Relaxed structures from a DFT study of H on Te's site in free-standing monolayer 2H-MoTe2

They can include metastable forms and reference structures, such as a clean host or a free molecule. Learned potentials proposed many of the starting structures, and made any amorphous part.

A slab (HMo36Te71, charge -2, net moment 1 μB), relaxed in r2SCAN+rVV10:
108
Lattice="21.2375 0 0 -10.6187 18.3922 0 0 0 20" pbc="T T F"
Te 0 2.049 8.035
Te 3.541 2.046 8.275
Te 17.697 2.047 8.274
Te -1.772 5.105 8.279
Te 1.773 5.106 8.279
Te 5.308 5.109 8.345
Te 15.929 5.109 8.345
Te 0 8.185 8.328
Te 10.619 14.307 8.345
Te -8.852 17.373 8.283
Te -5.296 17.362 8.326
Te 5.296 17.362 8.325
Te 8.853 17.373 8.283
Te 7.075 2.045 8.359
Te 10.619 2.046 8.379
Te 14.162 2.045 8.358
Te 8.849 5.109 8.381
Te 12.388 5.109 8.38
Te -3.539 8.17 8.355
Te 3.539 8.17 8.355
Te 7.077 8.173 8.383
Te 10.619 8.176 8.391
Te 14.16 8.173 8.383
Te -5.31 11.235 8.377
Te -1.771 11.24 8.365
Te 1.771 11.24 8.365
Te 5.309 11.235 8.376
Te 8.849 11.24 8.383
Te 12.389 11.24 8.383
Te -7.083 14.305 8.361
Te -3.538 14.3 8.366
Te 0 14.302 8.367
Te 3.538 14.3 8.365
Te 7.083 14.305 8.36
Te -1.766 17.369 8.364
Te 1.765 17.369 8.363
Mo 0 0.147 9.976
Mo -1.658 2.995 9.974
Mo 1.658 2.996 9.973
Mo 3.533 0.012 10.079
Mo 17.704 0.012 10.078
Mo 5.269 3.062 10.12
Mo 15.968 3.063 10.119
Mo -3.517 6.103 10.12
Mo 0 6.113 10.079
Mo 3.517 6.103 10.12
Mo -1.764 9.183 10.142
Mo 1.764 9.183 10.142
Mo -5.313 15.338 10.142
Mo 5.313 15.338 10.141
Mo -8.866 15.361 10.121
Mo 8.866 15.361 10.121
Mo -3.551 18.388 10.141
Mo 3.55 18.388 10.14
Mo 8.835 3.062 10.163
Mo 12.402 3.062 10.163
Mo 7.066 6.119 10.162
Mo 10.619 6.128 10.176
Mo 14.172 6.119 10.162
Mo -5.294 9.186 10.164
Mo 5.294 9.186 10.164
Mo 8.845 9.197 10.177
Mo 12.393 9.197 10.177
Mo -7.076 12.269 10.165
Mo -3.539 12.259 10.161
Mo 0 12.258 10.157
Mo 3.539 12.259 10.161
Mo 7.075 12.269 10.164
Mo 10.619 12.28 10.163
Mo -1.77 15.326 10.157
Mo 1.77 15.326 10.156
Mo 0 18.389 10.16
H 0.002 2.043 10.748
Te -1.704 4.983 11.849
Te 1.703 4.983 11.85
Te -8.922 17.494 11.848
Te 8.922 17.494 11.847
Te 3.401 2.048 11.854
Te 7.029 2.042 11.928
Te 10.619 2.042 11.948
Te 14.208 2.042 11.928
Te 17.836 2.048 11.853
Te 5.268 5.085 11.929
Te 15.97 5.085 11.928
Te -3.513 8.131 11.933
Te 0 8.122 11.913
Te 3.513 8.131 11.933
Te -1.767 11.223 11.943
Te 1.767 11.223 11.943
Te -7.103 14.346 11.928
Te -3.551 14.313 11.942
Te 0 14.303 11.947
Te 3.551 14.313 11.942
Te 7.102 14.346 11.928
Te 10.618 14.353 11.931
Te -5.351 17.394 11.914
Te -1.783 17.375 11.943
Te 1.783 17.375 11.942
Te 5.35 17.394 11.913
Te 8.836 5.101 11.958
Te 12.402 5.101 11.958
Te 7.063 8.164 11.956
Te 10.619 8.175 11.965
Te 14.174 8.164 11.956
Te -5.306 11.237 11.953
Te 5.305 11.237 11.953
Te 8.849 11.256 11.957
Te 12.388 11.256 11.957

A slab (HMo36Te71, charge -2, net moment 1 μB), relaxed in rev-vdW-DF2:
108
Lattice="21.2289 0 0 -10.6145 18.3848 0 0 0 20" pbc="T T F"
Te 0.02 2.054 8.068
Te 3.596 2.056 8.169
Te -1.761 5.096 8.219
Te 1.793 5.126 8.198
Te 8.789 17.328 8.169
Te -5.297 17.36 8.249
Te 7.097 2.044 8.285
Te 10.624 2.043 8.304
Te 14.158 2.035 8.284
Te 17.714 2.021 8.273
Te 5.323 5.117 8.267
Te 8.858 5.112 8.305
Te 12.398 5.106 8.322
Te 15.941 5.092 8.292
Te -3.532 8.157 8.308
Te 0.002 8.179 8.265
Te 3.544 8.182 8.278
Te 7.085 8.181 8.312
Te 10.624 8.177 8.321
Te 14.161 8.169 8.316
Te -5.313 11.237 8.315
Te -1.777 11.235 8.294
Te 1.763 11.239 8.293
Te 5.306 11.236 8.306
Te 8.849 11.244 8.31
Te 12.384 11.247 8.327
Te -7.091 14.323 8.291
Te -3.544 14.297 8.301
Te -0.01 14.294 8.294
Te 3.521 14.286 8.285
Te 7.068 14.299 8.309
Te 10.609 14.316 8.284
Te 5.265 17.34 8.253
Te -8.899 17.424 8.283
Te -1.766 17.359 8.284
Te 1.755 17.354 8.295
Mo 1.785 3.03 9.888
Mo 3.58 0.067 10.026
Mo 21.001 0.107 9.96
Mo -1.637 3.026 9.987
Mo 0.008 6.11 10.033
Mo 7.068 18.297 10.04
Mo 12.401 3.049 10.113
Mo 15.935 3.044 10.082
Mo 5.297 3.066 10.059
Mo 8.853 3.066 10.107
Mo -3.497 6.082 10.087
Mo 3.531 6.123 10.058
Mo 7.08 6.128 10.103
Mo 10.619 6.13 10.123
Mo 14.183 6.122 10.118
Mo -5.302 9.188 10.12
Mo -1.753 9.192 10.096
Mo 1.767 9.19 10.087
Mo 5.298 9.191 10.108
Mo 8.853 9.206 10.124
Mo 12.394 9.193 10.128
Mo -7.073 12.286 10.118
Mo -3.536 12.254 10.112
Mo -0.01 12.254 10.103
Mo 3.529 12.258 10.106
Mo 7.075 12.253 10.114
Mo 10.603 12.286 10.117
Mo -5.316 15.341 10.091
Mo -1.77 15.325 10.102
Mo 1.762 15.307 10.102
Mo 5.27 15.325 10.092
Mo 8.853 15.372 10.084
Mo 12.359 15.356 10.078
Mo -3.54 18.371 10.082
Mo -0.009 18.378 10.104
Mo 3.533 18.374 10.091
H -0.549 1.694 10.885
Te 17.812 2.013 11.806
Te 3.438 2.073 11.835
Te 1.725 4.978 11.806
Te -8.964 17.552 11.752
Te 7.045 2.039 11.885
Te 10.617 2.037 11.914
Te 14.189 2.027 11.909
Te -1.679 4.996 11.86
Te 5.28 5.093 11.878
Te 8.838 5.102 11.921
Te 12.404 5.097 11.918
Te 15.973 5.069 11.905
Te -3.506 8.129 11.898
Te 0.011 8.121 11.877
Te 3.516 8.135 11.896
Te 7.068 8.168 11.915
Te 10.619 8.174 11.932
Te 14.171 8.162 11.932
Te -5.307 11.243 11.921
Te -1.768 11.223 11.917
Te 1.761 11.22 11.906
Te 5.298 11.234 11.916
Te 8.846 11.255 11.93
Te 12.384 11.261 11.919
Te -3.553 14.314 11.904
Te -0.009 14.295 11.911
Te 3.53 14.296 11.916
Te 7.078 14.333 11.887
Te -7.104 14.364 11.905
Te 10.612 14.36 11.907
Te -5.345 17.398 11.88
Te -1.786 17.368 11.909
Te 1.767 17.358 11.904
Te 5.311 17.365 11.895
Te 8.839 17.435 11.907
